Relaxed point defects in Zn2H2SiO5 (Imm2)

Each is one defect in a periodic cell, named by the atoms that it adds and removes. Nearby atoms may have rearranged, and its site needn't be the most stable one. Unless it was free, the lattice is the bulk crystal's, which may come from another functional.

One O vacancy (H16O39Si8Zn16, charge +2), loosely relaxed in r2SCAN:
79
Lattice="8.4226 0 5.0888 -8.4226 0 5.0888 0 -10.7194 0" pbc="T T T"
O 0 -5.364 0.048
H -0.764 -5.369 0.646
H 0.76 -5.354 0.652
O 0.001 -8.868 0.954
O 0.003 -1.846 0.954
Si -0.004 -8.597 2.5
Si 0.001 -2.121 2.498
Zn -2.611 -7.016 2.589
Zn 2.609 -7.016 2.591
Zn -2.608 -3.705 2.589
Zn 2.612 -3.705 2.588
O -3.878 0.001 2.622
O 3.876 -0.003 2.624
O -1.612 -5.361 2.792
O 1.612 -5.359 2.787
O -1.363 -8.469 3.274
O 1.358 -8.47 3.271
O 1.36 -2.255 3.273
O -1.36 -2.248 3.271
H -3.37 -0.001 3.467
H 3.368 0.001 3.469
O -4.263 -7.095 3.568
O 4.261 -7.097 3.57
H -1.058 -5.362 3.593
H 1.057 -5.357 3.587
O -4.26 -3.621 3.569
O 4.263 -3.624 3.568
O -2.6 0 5.046
O 2.598 0 5.046
Zn -6.612 -9.014 5.064
Zn 6.611 -9.018 5.066
Zn -6.609 -1.699 5.064
Zn 6.613 -1.703 5.066
Zn -1.733 -8.978 5.186
Zn 1.729 -8.979 5.186
Si -4.235 -6.918 5.177
Si 4.232 -6.92 5.18
Si -4.233 -3.8 5.178
Si 4.237 -3.801 5.178
Zn -1.73 -1.74 5.185
Zn 1.732 -1.742 5.185
O -0.003 -5.356 5.275
O -5.812 -10.716 5.405
O 5.812 -0.001 5.403
H -3.478 0 5.466
H 3.475 -0.001 5.466
O -4.193 -5.359 5.656
O 4.194 -5.36 5.656
O -2.901 -7.593 5.815
O 2.895 -7.593 5.814
O -5.6 -7.527 5.823
O 5.597 -7.532 5.822
O -5.597 -3.187 5.821
O 5.602 -3.191 5.822
O -2.897 -3.125 5.814
O 2.902 -3.124 5.814
H -0.751 -5.357 5.906
H 0.748 -5.359 5.9
O -0.002 -9.021 6.088
O 0.002 -1.694 6.087
H -5.368 -10.717 6.294
H 5.368 -0.001 6.292
Si 0 -9.165 7.715
Zn -2.468 -7.07 7.657
Zn 2.466 -7.067 7.655
O -1.586 -5.361 7.74
O 1.586 -5.357 7.745
Zn -2.466 -3.65 7.656
Zn 2.469 -3.648 7.656
Si 0 -1.552 7.714
H 3.612 -10.715 7.96
H -3.614 -0.013 7.962
O -0.002 0.001 8.209
O -1.359 -8.524 8.332
O 1.359 -8.522 8.329
O -1.357 -2.197 8.331
O 1.362 -2.19 8.328
H -0.962 -5.362 8.484
H 0.966 -5.357 8.493

One O vacancy (H16O39Si8Zn16, charge +1, atomic moments summing to 0.5 μB), loosely relaxed in r2SCAN:
79
Lattice="8.4226 0 5.0888 -8.4226 0 5.0888 0 -10.7194 0" pbc="T T T"
O 0.003 -5.363 0.08
H -0.761 -5.365 0.68
H 0.758 -5.357 0.691
O 0 -9.054 0.935
O 0.001 -1.666 0.935
Si 0 -9.134 2.529
Si 0 -1.585 2.53
Zn -2.503 -7.102 2.588
Zn 2.503 -7.102 2.587
Zn -2.502 -3.617 2.588
Zn 2.503 -3.616 2.588
O -3.879 -0.001 2.648
O 3.879 -10.718 2.65
O -1.652 -5.36 2.805
O 1.651 -5.359 2.798
H -4.808 -10.718 2.913
H 4.807 -0.011 2.916
O -1.357 -8.643 3.23
O 1.357 -8.643 3.229
O -1.357 -2.075 3.23
O 1.357 -2.076 3.23
H -3.359 -0.001 3.486
H 3.359 0.001 3.489
O -4.212 -7.143 3.552
O 4.212 -7.141 3.551
H -1.042 -5.36 3.562
H 1.034 -5.359 3.55
O -4.211 -3.574 3.551
O 4.211 -3.576 3.553
Zn -6.633 -9.033 5.084
Zn 6.633 -9.033 5.084
Zn -6.633 -1.685 5.084
Zn 6.635 -1.686 5.085
O -2.627 0 5.098
O 2.626 0 5.101
Zn -1.727 -8.988 5.155
Zn 1.727 -8.987 5.154
Si -4.218 -6.928 5.161
Si 4.218 -6.928 5.16
Si -4.218 -3.79 5.159
Si 4.219 -3.792 5.161
Zn -1.727 -1.731 5.155
Zn 1.726 -1.732 5.155
O -0.004 -5.357 5.3
O -5.741 0.001 5.378
O 5.742 0 5.377
H -3.527 0.001 5.471
H 3.525 0.001 5.475
O -4.196 -5.359 5.6
O 4.196 -5.36 5.602
O -2.878 -7.587 5.809
O 2.878 -7.587 5.81
O -5.584 -7.544 5.804
O 5.584 -7.543 5.805
O -5.584 -3.175 5.805
O 5.584 -3.175 5.805
O -2.879 -3.131 5.81
O 2.878 -3.132 5.809
H -0.753 -5.358 5.926
H 0.753 -5.357 5.918
O 0 -9.013 6.088
O -0.001 -1.705 6.09
H -5.338 0 6.285
H 5.338 0 6.284
Si 0 -9.159 7.713
Zn -2.501 -7.089 7.666
Zn 2.501 -7.088 7.667
Zn -2.501 -3.631 7.667
Zn 2.501 -3.631 7.667
Si -0.001 -1.559 7.715
O -1.635 -5.36 7.779
O 1.636 -5.359 7.785
O -0.001 0.001 8.187
O -1.358 -8.52 8.339
O 1.359 -8.522 8.337
O -1.359 -2.198 8.338
O 1.359 -2.197 8.337
H -0.997 -5.36 8.512
H 1.003 -5.36 8.523

One H vacancy (H15O40Si8Zn16, charge -1), loosely relaxed in r2SCAN:
79
Lattice="8.4226 0 5.0888 -8.4226 0 5.0888 0 -10.7194 0" pbc="T T T"
O 0.031 -5.374 0.167
H 0.796 -5.407 0.768
H -0.709 -5.349 0.801
O 0.035 -8.936 0.973
O 0.01 -1.84 1.002
Zn 2.545 -7.171 2.526
Zn -2.467 -7.1 2.545
Si 0.032 -9.154 2.58
Zn -2.496 -3.603 2.574
Zn 2.491 -3.639 2.568
Si 0.014 -1.591 2.605
O 1.684 -5.408 2.702
O -1.618 -5.345 2.669
H 4.425 -0.123 2.674
O -4.171 -0.002 2.903
O 0.004 -0.01 3.004
O -1.288 -8.471 3.229
O 1.386 -8.551 3.251
O -1.309 -2.248 3.273
O 1.372 -2.205 3.268
H 1.061 -5.43 3.446
H -0.992 -5.342 3.41
O -4.19 -7.069 3.492
O 4.239 -7.117 3.508
O -4.213 -3.593 3.532
O 4.217 -3.572 3.527
H -4.955 -0.019 3.493
H -3.458 -10.708 3.61
O -2.626 -10.693 5.128
Zn -6.687 -9.004 5.067
Zn -1.728 -9.049 5.069
Zn 1.742 -9.022 5.112
Zn 6.712 -9.017 5.115
Si -4.187 -6.911 5.107
Si 4.233 -6.931 5.116
Si -4.207 -3.779 5.145
Si 4.214 -3.788 5.134
Zn -6.714 -1.739 5.099
Zn 1.705 -1.723 5.136
Zn 6.7 -1.712 5.138
Zn -1.766 -1.637 5.105
O 0.022 -5.379 5.227
O -5.895 -0.02 5.168
O 2.519 -0.02 5.513
O 5.906 0 5.497
O 4.219 -5.361 5.557
O -4.209 -5.349 5.581
O -5.541 -7.556 5.732
O -2.816 -7.521 5.724
O 2.886 -7.569 5.763
O 5.582 -7.555 5.769
H -0.748 -5.414 5.821
O -5.561 -3.161 5.796
O -2.855 -3.151 5.787
O 2.857 -3.174 5.784
O 5.555 -3.156 5.795
H -5.24 -10.676 5.95
H 0.759 -5.356 5.863
O -0.004 -8.935 6.061
O -0.032 -1.819 6.083
H -3.405 -10.541 6.188
H 5.313 -10.713 6.268
H 3.117 -0.018 6.279
O -4.166 -10.313 6.974
Zn -2.489 -7.151 7.605
Zn 2.518 -7.111 7.626
Zn -2.481 -3.629 7.642
Si -0.001 -9.154 7.665
Zn 2.5 -3.622 7.652
Si -0.026 -1.585 7.684
O -1.649 -5.383 7.794
O 1.645 -5.371 7.778
O 0.019 -0.008 8.1
O 1.344 -8.498 8.303
O 1.303 -2.258 8.337
O -1.335 -8.523 8.351
O -1.383 -2.185 8.36
H -1.026 -5.394 8.537
H 1.032 -5.378 8.531

One Si vacancy (H16O40Si7Zn16, charge -4), loosely relaxed in r2SCAN:
79
Lattice="8.4226 0 5.0888 -8.4226 0 5.0888 0 -10.7194 0" pbc="T T T"
O -0.001 -5.484 0.232
O -0.001 -9.794 0.361
H -0.757 -5.511 0.849
H 0.753 -5.503 0.851
O -0.001 -1.74 1.328
Zn -2.554 -7.299 2.497
Zn 2.554 -7.296 2.495
O -4.078 -10.431 2.553
O 4.079 -10.43 2.552
O -1.684 -5.522 2.643
O 1.685 -5.517 2.637
Zn -2.553 -3.749 2.596
Zn 2.554 -3.743 2.597
H -3.186 -9.792 2.804
H 3.191 -9.792 2.803
O -2.124 -9.017 3.044
O 2.125 -9.013 3.042
Si -0.001 -1.723 2.973
H -4.533 -10.617 3.395
H 4.531 -10.618 3.395
O -4.303 -6.889 3.398
O 4.304 -6.885 3.399
H -1.064 -5.5 3.388
H 1.059 -5.495 3.378
O -1.357 -2.537 3.428
O 1.361 -2.525 3.429
O -4.245 -3.542 3.6
O 4.247 -3.541 3.598
O -0.002 -0.465 3.98
Zn -1.632 -9.207 4.835
Zn 1.644 -9.194 4.834
Si -4.266 -6.856 5.016
Si 4.265 -6.857 5.019
O -5.587 -10.703 5.115
O 5.588 -10.706 5.117
Zn -6.779 -9.056 5.091
Zn 6.779 -9.058 5.094
O -0.003 -5.434 5.201
Si -4.248 -3.715 5.216
Si 4.251 -3.714 5.214
Zn -1.615 -1.64 5.185
Zn 1.617 -1.64 5.189
Zn -6.784 -1.477 5.359
Zn 6.786 -1.478 5.356
O -5.611 -7.539 5.614
O -2.892 -7.501 5.595
O 2.89 -7.499 5.599
O 5.613 -7.536 5.615
O -4.286 -5.307 5.594
O 4.288 -5.307 5.592
O -2.412 -0.013 5.744
O 2.413 -0.009 5.746
H -0.752 -5.336 5.817
H 0.747 -5.327 5.813
H -4.993 -10.664 5.886
H 4.997 -10.666 5.891
O 0.004 -8.769 5.893
O -5.598 -3.082 5.862
O -2.904 -3.106 5.884
O 2.908 -3.104 5.884
O 5.602 -3.083 5.862
O 0.001 -2.21 6.287
H -3.072 -10.625 6.473
H 3.074 -10.623 6.473
Si -0.006 -9.105 7.498
Zn -2.472 -7.11 7.453
Zn 2.47 -7.105 7.455
O 0.001 -10.712 7.745
O -1.622 -5.298 7.713
O 1.621 -5.294 7.71
Zn -2.444 -3.504 7.736
Zn 2.447 -3.502 7.737
Si 0.003 -1.596 7.782
O -1.347 -8.479 8.181
O 1.341 -8.482 8.174
H -1.021 -5.386 8.468
H 1.016 -5.38 8.461
O -1.328 -2.123 8.569
O 1.333 -2.121 8.573

One Si vacancy (H16O40Si7Zn16, charge -3, atomic moments summing to 0.8 μB), loosely relaxed in r2SCAN:
79
Lattice="8.4226 0 5.0888 -8.4226 0 5.0888 0 -10.7194 0" pbc="T T T"
O -0.001 -5.466 0.219
O 0 -9.344 0.616
H -0.755 -5.501 0.838
H 0.754 -5.496 0.838
O -0.001 -1.565 1.275
O -4.016 -10.393 2.521
O 4.018 -10.388 2.521
Zn -2.534 -7.258 2.514
Zn 2.534 -7.256 2.512
Zn -2.524 -3.734 2.618
Zn 2.525 -3.732 2.618
O -1.664 -5.494 2.665
O 1.664 -5.492 2.661
H -3.148 -9.779 2.762
H 3.149 -9.776 2.763
Si -0.001 -1.599 2.931
O -2.022 -8.984 2.976
O 2.021 -8.98 2.98
H -4.447 -10.627 3.36
H 4.447 -10.624 3.361
O -4.289 -6.92 3.411
O 4.29 -6.921 3.411
H -1.041 -5.492 3.409
H 1.037 -5.49 3.401
O -1.356 -2.43 3.364
O 1.359 -2.424 3.364
O -4.233 -3.555 3.597
O 4.234 -3.554 3.596
O -0.004 -0.354 3.95
Zn -1.56 -9.243 4.768
Zn 1.579 -9.228 4.78
Si -4.21 -6.881 5.028
Si 4.212 -6.88 5.028
Zn -6.654 -9.011 5.078
Zn 6.654 -9.011 5.079
O -5.689 -0.004 5.148
O 5.689 -0.004 5.147
O -0.002 -5.443 5.202
Si -4.22 -3.743 5.211
Si 4.219 -3.742 5.21
Zn -1.626 -1.648 5.172
Zn 1.628 -1.644 5.172
Zn -6.738 -1.626 5.328
Zn 6.738 -1.627 5.326
O -5.574 -7.511 5.646
O -2.845 -7.549 5.592
O 2.848 -7.549 5.596
O 5.575 -7.509 5.646
O -4.205 -5.329 5.582
O 4.203 -5.329 5.582
O -2.419 -0.003 5.698
O 2.425 -0.002 5.698
H -0.753 -5.375 5.82
H 0.751 -5.367 5.817
H -5.097 -10.682 5.925
H 5.099 -10.683 5.926
O -5.584 -3.14 5.864
O -2.883 -3.103 5.866
O 2.884 -3.101 5.866
O 5.585 -3.141 5.863
O 0.002 -8.857 5.972
O 0.002 -2.111 6.275
H -3.083 -10.599 6.409
H 3.088 -10.602 6.41
Zn -2.483 -7.141 7.454
Zn 2.482 -7.138 7.457
Si 0 -9.143 7.571
O -1.622 -5.347 7.715
O 1.621 -5.344 7.711
Zn -2.46 -3.572 7.715
Zn 2.461 -3.569 7.716
Si 0 -1.624 7.809
O 0.001 -0.009 7.986
O 1.344 -8.504 8.25
O -1.345 -8.505 8.251
H -1.022 -5.419 8.474
H 1.018 -5.414 8.467
O -1.328 -2.211 8.554
O 1.329 -2.21 8.555

One interstitial O atom (H16O41Si8Zn16, charge -2), loosely relaxed in r2SCAN:
81
Lattice="8.4226 0 5.0888 -8.4226 0 5.0888 0 -10.7194 0" pbc="T T T"
O -0.094 -5.109 0.1
H 0.393 -5.227 0.945
O -0.042 -1.761 0.931
O 0.066 -8.812 1.045
O 1.484 -5.372 2.478
Zn -2.451 -3.674 2.501
Zn 2.521 -3.669 2.535
Si 0.043 -1.564 2.528
Si 0.03 -9.123 2.636
Zn -2.462 -7.036 2.613
Zn 2.503 -7.044 2.622
H 3.399 -0.766 2.778
O -4.22 -10.71 2.869
O 0.042 -10.707 2.997
O -1.627 -5.357 3.036
H 0.735 -5.379 3.094
O -1.261 -2.258 3.213
O 1.456 -2.131 3.153
O -1.325 -8.5 3.284
O 1.365 -8.485 3.327
O 4.21 -4.142 3.387
O -4.195 -3.551 3.474
H -4.973 -0.017 3.497
H -3.456 -0.011 3.481
O -4.205 -7.229 3.566
O 4.208 -7.139 3.607
H -1.151 -5.287 3.891
O 4.229 -1.952 4.584
Si 4.223 -3.632 5.008
Zn 2.183 -1.67 5.006
Zn 6.258 -1.667 5.008
Zn -6.686 -8.985 5.131
Zn -1.727 -8.985 5.132
Si -4.202 -3.77 5.081
Zn -6.805 -1.802 5.056
Zn -1.611 -1.794 5.06
O -5.889 -0.038 5.144
Zn 1.702 -8.914 5.198
Zn 6.727 -8.921 5.199
Si -4.206 -6.941 5.159
Si 4.214 -6.832 5.221
O 0.04 -5.139 5.237
O -2.532 -0.035 5.157
H 0.808 -4.564 5.406
H 7.568 -4.528 5.381
O -4.199 -5.352 5.509
O 4.219 -5.296 5.648
O 2.357 -10.619 5.734
O 2.656 -3.462 5.7
O 5.797 -3.474 5.697
O -5.55 -3.144 5.741
O 6.088 -10.624 5.758
O -5.54 -7.571 5.846
O -2.874 -7.574 5.848
O -2.864 -3.136 5.752
H -5.21 -0.12 5.835
O 2.869 -7.513 5.861
O 5.56 -7.517 5.858
H -3.205 -0.105 5.855
O 0.054 -1.755 6.019
O -0.057 -8.817 6.135
H -0.426 -5.246 6.097
H 3.131 -10.588 6.317
H 5.289 -10.594 6.304
O -4.246 -0.41 7.4
O -1.491 -5.381 7.61
Zn -2.516 -3.67 7.63
Zn 2.482 -3.663 7.59
Si -0.031 -1.566 7.617
Si -0.023 -9.126 7.727
Zn -2.509 -7.053 7.713
Zn 2.471 -7.038 7.703
H -3.55 -0.877 7.897
O -0.026 -10.709 8.089
O 1.673 -5.348 8.128
O -1.435 -2.143 8.247
H -0.796 -5.385 8.288
O 1.281 -2.256 8.294
O -1.361 -8.492 8.416
O 1.331 -8.498 8.373
H 1.153 -5.271 8.954

One interstitial O atom (H16O41Si8Zn16, charge -1, atomic moments summing to 0.9 μB), loosely relaxed in r2SCAN:
81
Lattice="8.4226 0 5.0888 -8.4226 0 5.0888 0 -10.7194 0" pbc="T T T"
H 0.487 -5.243 0.753
O 0.02 -1.802 0.933
O 0.073 -8.775 1.035
O 1.439 -5.364 2.379
Zn 2.473 -3.701 2.497
Si 0.063 -1.55 2.534
O 3.931 -0.582 2.5
Si 0.034 -9.101 2.623
Zn -2.437 -7.034 2.589
Zn 2.471 -7.021 2.586
Zn -2.378 -3.717 2.565
H 3.014 -0.871 2.653
H 0.544 -5.388 2.765
O -4.261 -0.008 2.819
O 0.096 -10.696 2.967
O -1.468 -5.388 2.981
O -1.256 -2.218 3.213
O 1.456 -2.137 3.182
O -1.348 -8.533 3.265
O 1.347 -8.441 3.326
H 4.407 -0.989 3.27
H -3.474 -10.703 3.393
O 4.177 -3.958 3.399
O -4.123 -3.587 3.485
H -4.984 -0.023 3.479
O -4.169 -7.144 3.552
O 4.176 -7.046 3.579
H -1.124 -5.368 3.914
O 4.627 -1.89 4.751
Si 4.282 -3.61 5.026
Zn -6.722 -1.77 5.024
Zn -6.68 -8.954 5.121
Zn -1.711 -8.978 5.131
Si -4.173 -3.774 5.099
Zn -1.666 -1.749 5.06
Zn 1.814 -1.685 5.111
Zn 6.614 -1.67 5.095
Zn 1.74 -8.901 5.18
Zn 6.74 -8.884 5.183
Si -4.181 -6.921 5.156
Si 4.212 -6.784 5.195
O -5.875 -0.005 5.185
H 7.649 -4.458 5.328
O -2.549 -0.015 5.263
O -0.233 -5.33 5.36
O 2.448 -10.648 5.541
H 0.624 -4.905 5.499
O -4.161 -5.342 5.554
O 4.209 -5.233 5.634
O 5.859 -3.463 5.718
O 2.791 -3.254 5.702
O -5.539 -3.151 5.721
O 6.219 -10.62 5.785
O -5.521 -7.555 5.821
O -2.858 -7.573 5.838
O 2.882 -7.476 5.843
O 5.572 -7.456 5.812
O -2.843 -3.124 5.773
H -5.206 -0.067 5.887
O 0.028 -1.753 6.029
H -3.161 -0.088 6.015
O -0.022 -8.869 6.115
H 3.147 -10.681 6.214
H 5.343 -10.647 6.195
H -0.661 -5.368 6.253
Zn -2.498 -3.639 7.634
Zn 2.574 -3.643 7.581
Si 0.025 -1.568 7.642
Si -0.012 -9.127 7.714
Zn -2.529 -7.074 7.704
Zn 2.498 -7.042 7.7
O -1.56 -5.38 7.733
O 1.721 -5.314 8.002
O -0.01 -10.714 8.096
O 1.403 -2.188 8.245
O -1.296 -2.24 8.317
O -1.358 -8.497 8.389
O 1.339 -8.486 8.357
H -0.939 -5.395 8.483
H 1.118 -5.213 8.762
O -0.065 -5.065 10.137

One interstitial Zn atom (H16O40Si8Zn17, charge +2), loosely relaxed in r2SCAN:
81
Lattice="8.4226 0 5.0888 -8.4226 0 5.0888 0 -10.7194 0" pbc="T T T"
H 0.584 -5.356 0.362
O -0.053 -9.105 0.938
H -0.843 -5.35 0.988
O 0.079 -1.805 1.082
Zn -2.506 -7.163 2.512
Zn 2.462 -7.083 2.51
O 4.186 -10.283 2.642
Si 0.028 -9.218 2.557
O -1.581 -5.436 2.562
Zn 2.446 -3.625 2.626
Zn -2.47 -3.715 2.697
Si 0.034 -1.598 2.689
O -4.179 -0.024 2.686
H 3.421 -9.672 2.764
O 1.755 -5.363 2.956
O 1.503 -8.74 3.118
H -0.769 -5.481 3.09
O -0.142 -0.032 3.089
O -1.194 -8.401 3.244
O -1.238 -2.361 3.344
O 1.452 -2.098 3.33
H -4.94 -0.034 3.301
H -3.433 -0.033 3.326
O 4.201 -7.399 3.442
O -4.212 -7.11 3.506
O -4.202 -3.678 3.622
O 4.213 -3.015 3.704
H 1.253 -5.378 3.812
Zn 4.202 -0.98 4.107
Zn -6.772 -8.999 5.036
Zn -1.656 -8.999 5.037
Si 4.208 -6.999 5.018
O -2.566 -0.019 5.029
Zn 1.747 -9.063 5.058
Zn 6.664 -9.075 5.058
Si -4.215 -6.976 5.129
Zn -6.673 -1.766 5.139
Zn -1.735 -1.774 5.136
O -5.846 -0.008 5.129
O 4.209 -5.366 5.185
O 0.345 -5.295 5.217
O 8.071 -5.287 5.219
Si -4.207 -3.853 5.236
Si 4.215 -3.753 5.213
Zn 1.6 -1.905 5.259
Zn 6.832 -1.91 5.263
O 2.73 -0.176 5.271
O 5.687 -0.19 5.265
H -0.591 -5.365 5.45
H -3.318 -10.698 5.635
O 2.868 -7.605 5.73
O 5.545 -7.612 5.729
O -4.202 -5.426 5.668
O -5.575 -7.626 5.752
O -2.868 -7.649 5.762
H -5.233 -10.677 5.874
O -5.547 -3.187 5.88
O -2.868 -3.183 5.881
O 2.871 -3.207 5.931
O 5.561 -3.216 5.932
O 0.044 -9.107 6.03
H 0.838 -5.348 6.075
H 3.176 -0.103 6.142
H 5.249 -0.123 6.143
O -0.068 -1.801 6.173
Si -0.032 -9.22 7.65
Zn 2.502 -7.154 7.604
Zn -2.479 -7.09 7.607
O 1.58 -5.425 7.652
Zn -2.442 -3.628 7.716
H -3.434 -9.714 7.788
Zn 2.488 -3.712 7.786
Si -0.021 -1.596 7.78
O -1.762 -5.372 8.047
O -1.505 -8.739 8.209
H 0.764 -5.465 8.175
O 0.141 -0.031 8.188
O 1.196 -8.406 8.328
O 1.266 -2.342 8.427
O -1.429 -2.115 8.424
H -1.261 -5.388 8.904

One interstitial Zn atom (H16O40Si8Zn17, charge +1, atomic moments summing to 0.6 μB), loosely relaxed in r2SCAN:
81
Lattice="8.4226 0 5.0888 -8.4226 0 5.0888 0 -10.7194 0" pbc="T T T"
H 0.596 -5.359 0.364
H -0.861 -5.374 0.919
O 0.036 -9.033 0.994
O 0.011 -1.799 0.997
O -1.562 -5.417 2.52
O 3.756 -9.97 2.594
Si 0.056 -9.219 2.602
Zn -2.459 -7.144 2.569
Zn 2.48 -7.027 2.58
Zn -2.487 -3.699 2.573
Zn 2.478 -3.714 2.579
Si 0.012 -1.626 2.609
H 2.848 -9.553 2.796
O -4.221 -0.077 2.792
H -0.668 -5.417 2.902
O 1.543 -5.398 2.872
O -0.069 -0.055 3.06
O 1.518 -8.718 3.198
O 1.401 -2.203 3.235
O -1.173 -8.428 3.302
O -1.296 -2.328 3.264
H -4.957 -0.068 3.437
H -3.452 -0.089 3.406
O 4.238 -7.237 3.523
O 4.216 -3.75 3.518
O -4.167 -7.164 3.567
O -4.186 -3.723 3.559
H 1.15 -5.383 3.787
Zn 4.233 -0.627 4.097
Zn -6.697 -9.023 5.073
Zn -1.683 -9.029 5.092
Zn 6.758 -9.03 5.111
Si 4.239 -7.027 5.142
Si 4.226 -3.891 5.136
Zn 1.71 -1.871 5.131
Zn -6.694 -1.811 5.121
Zn -1.686 -1.811 5.11
Zn 6.729 -1.841 5.128
O -2.556 -0.055 5.053
Zn 1.722 -9.058 5.159
Si -4.19 -6.995 5.184
O 0.399 -5.321 5.238
O 8.094 -5.346 5.174
Si -4.191 -3.87 5.176
O -5.836 -0.055 5.216
O 2.669 -0.088 5.404
O 5.796 -0.044 5.382
H -0.526 -5.328 5.513
O 4.238 -5.462 5.58
H -3.33 -0.045 5.633
O -4.134 -5.434 5.651
O 2.894 -7.669 5.793
O 5.569 -7.675 5.813
O -5.575 -7.589 5.813
O -5.573 -3.269 5.793
O -2.865 -3.181 5.82
O 2.886 -3.248 5.8
O 5.561 -3.232 5.797
O -2.884 -7.699 5.861
H -5.312 -10.705 6.033
O 0.012 -9.054 6.077
H 0.928 -5.367 6.073
O 0.015 -1.784 6.09
H 5.335 -0.024 6.246
H 3.127 -0.089 6.272
H -4.055 -9.206 7.654
Si 0.004 -9.213 7.693
Zn 2.553 -7.152 7.655
Zn -2.411 -7.06 7.668
O 1.644 -5.425 7.657
Zn -2.465 -3.691 7.672
Zn 2.532 -3.683 7.675
Si 0.024 -1.617 7.707
O -1.539 -5.381 7.909
H 0.767 -5.438 8.073
O 0.079 -0.051 8.165
O -1.389 -8.632 8.312
O 1.316 -8.499 8.337
O 1.357 -2.293 8.349
O -1.341 -2.228 8.342
H -1.112 -5.369 8.806

One interstitial H atom (H17O40Si8Zn16, charge +1), loosely relaxed in r2SCAN:
81
Lattice="8.4226 0 5.0888 -8.4226 0 5.0888 0 -10.7194 0" pbc="T T T"
H 0.484 -5.587 0.362
O -0.009 -9.001 0.981
H -0.906 -5.271 0.977
O 0.052 -1.707 1.014
Zn 2.466 -7.074 2.547
Si -0.031 -9.154 2.601
Zn -2.545 -7.101 2.553
O -1.635 -5.362 2.576
Zn 2.43 -3.674 2.559
Zn -2.529 -3.622 2.609
Si -0.005 -1.55 2.629
O 1.616 -5.374 2.854
H -0.768 -5.351 3.014
H -3.468 -0.007 3.004
O -0.001 -10.708 3.093
H -4.985 -10.713 3.226
O -1.42 -8.556 3.22
O 1.291 -8.472 3.245
O -1.393 -2.161 3.236
O 1.321 -2.224 3.278
H 4.217 -1.61 3.398
O 4.193 -7.194 3.495
O -4.257 -7.044 3.522
O 4.205 -3.369 3.533
O 4.231 -0.607 3.478
O -4.246 -3.619 3.564
H 1.169 -5.382 3.739
H 3.411 -0.329 4.098
H 5.038 -0.339 4.178
O -5.757 -10.705 4.893
Zn -6.72 -9.009 5.073
Zn -1.771 -9.006 5.101
Zn 1.667 -8.954 5.089
Zn 6.714 -8.961 5.089
Si -4.244 -6.902 5.141
Si 4.196 -6.942 5.096
Si 4.199 -3.749 5.132
Zn -6.683 -1.7 5.083
Zn -1.775 -1.715 5.108
O 0.273 -5.25 5.16
O 8.051 -5.191 5.236
Si -4.236 -3.786 5.181
Zn 1.605 -1.816 5.152
Zn 6.803 -1.848 5.157
O 2.533 -0.027 5.22
O 5.844 -0.049 5.247
H -4.867 -10.694 5.29
O -2.696 -10.716 5.435
H -0.569 -5.673 5.377
O 4.183 -5.344 5.435
O -4.299 -5.348 5.647
O -2.856 -7.504 5.747
O -5.569 -7.601 5.782
O 2.864 -7.585 5.775
O 5.54 -7.572 5.771
O -2.859 -3.182 5.805
O -5.549 -3.086 5.837
O 2.872 -3.114 5.819
O 5.543 -3.148 5.823
H 0.808 -5.291 5.993
H 3.11 -0.018 6.012
H 5.234 -0.043 6.01
O -0.041 -8.979 6.057
O -0.074 -1.732 6.091
H -2.959 -10.718 6.367
Zn -2.503 -7.072 7.636
Zn 2.461 -7.075 7.621
O 1.546 -5.345 7.577
Zn -2.442 -3.686 7.65
O 4.121 -0.003 7.6
Si -0.041 -9.15 7.673
Zn 2.474 -3.631 7.669
Si -0.04 -1.557 7.703
O -1.632 -5.385 7.989
H 0.672 -5.337 8.003
O 0.047 -10.71 8.147
O -1.438 -8.59 8.29
O 1.252 -8.421 8.336
O 1.271 -2.264 8.348
O -1.421 -2.144 8.337
H -1.217 -5.38 8.892

One interstitial H atom (H17O40Si8Zn16, charge -1), loosely relaxed in r2SCAN:
81
Lattice="8.4226 0 5.0888 -8.4226 0 5.0888 0 -10.7194 0" pbc="T T T"
O 0.014 -5.358 0.184
H 0.807 -5.358 0.745
H -0.701 -5.359 0.848
O 0.034 -8.946 1.063
O 0.037 -1.773 1.061
Zn -2.41 -7.132 2.646
Zn 2.573 -7.095 2.613
Zn -2.409 -3.588 2.646
Zn 2.577 -3.619 2.613
Si 0.035 -9.144 2.676
O -1.571 -5.361 2.736
Si 0.036 -1.573 2.674
O 3.856 -0.01 2.735
O 1.732 -5.356 2.818
H 4.806 0 2.909
H -3.779 -0.003 3.078
O 0.111 0.001 3.099
O 1.371 -8.452 3.285
O 1.372 -2.263 3.285
O -1.32 -8.574 3.368
H -0.888 -5.361 3.425
O -1.318 -2.147 3.366
O -4.151 -7.093 3.566
O 4.301 -7.147 3.568
H 1.157 -5.355 3.603
O -4.15 -3.625 3.563
O 4.304 -3.572 3.566
H 3.401 -0.003 3.621
O -3.24 0 4.272
H -4.077 -10.718 4.793
O 2.575 -10.716 5.08
Zn 1.717 -8.959 5.14
Zn 1.72 -1.756 5.139
Zn -1.876 -9.333 5.173
Zn -6.655 -8.995 5.188
Zn 6.753 -9.001 5.161
Si -4.143 -6.93 5.179
Si 4.289 -6.937 5.178
Si -4.136 -3.788 5.176
Si 4.289 -3.783 5.177
Zn -6.652 -1.721 5.189
Zn 6.757 -1.724 5.158
Zn -1.875 -1.385 5.17
O 0.164 -5.359 5.293
O 5.906 -0.004 5.298
O -5.791 -10.717 5.494
O -4.004 -5.359 5.636
O 4.264 -5.36 5.591
H 3.259 -10.715 5.799
O -2.859 -7.698 5.817
O 2.938 -7.576 5.818
O -5.547 -7.474 5.802
O -5.539 -3.242 5.802
O 5.636 -3.172 5.85
O 2.94 -3.138 5.817
O -2.854 -3.022 5.819
O 5.635 -7.552 5.851
H -0.632 -5.363 5.852
H 0.871 -5.357 5.965
H 5.206 -0.008 5.981
O 0.054 -8.862 6.128
O 0.056 -1.854 6.128
H -1.783 -0.001 6.194
H -5.357 -10.718 6.394
O 3.986 -0.01 7.268
Zn -2.419 -7.133 7.635
Zn -2.414 -3.588 7.636
Si 0.061 -9.138 7.718
Zn 2.564 -7.12 7.683
Zn 2.568 -3.599 7.68
Si 0.071 -1.575 7.717
H 3.102 -0.04 7.657
O -1.603 -5.361 7.781
O 1.712 -5.358 7.798
O 0.088 -10.716 8.148
O -1.261 -8.488 8.413
O 1.426 -8.533 8.399
O -1.248 -2.235 8.409
O 1.437 -2.179 8.397
H -1.007 -5.362 8.548
H 1.052 -5.357 8.509
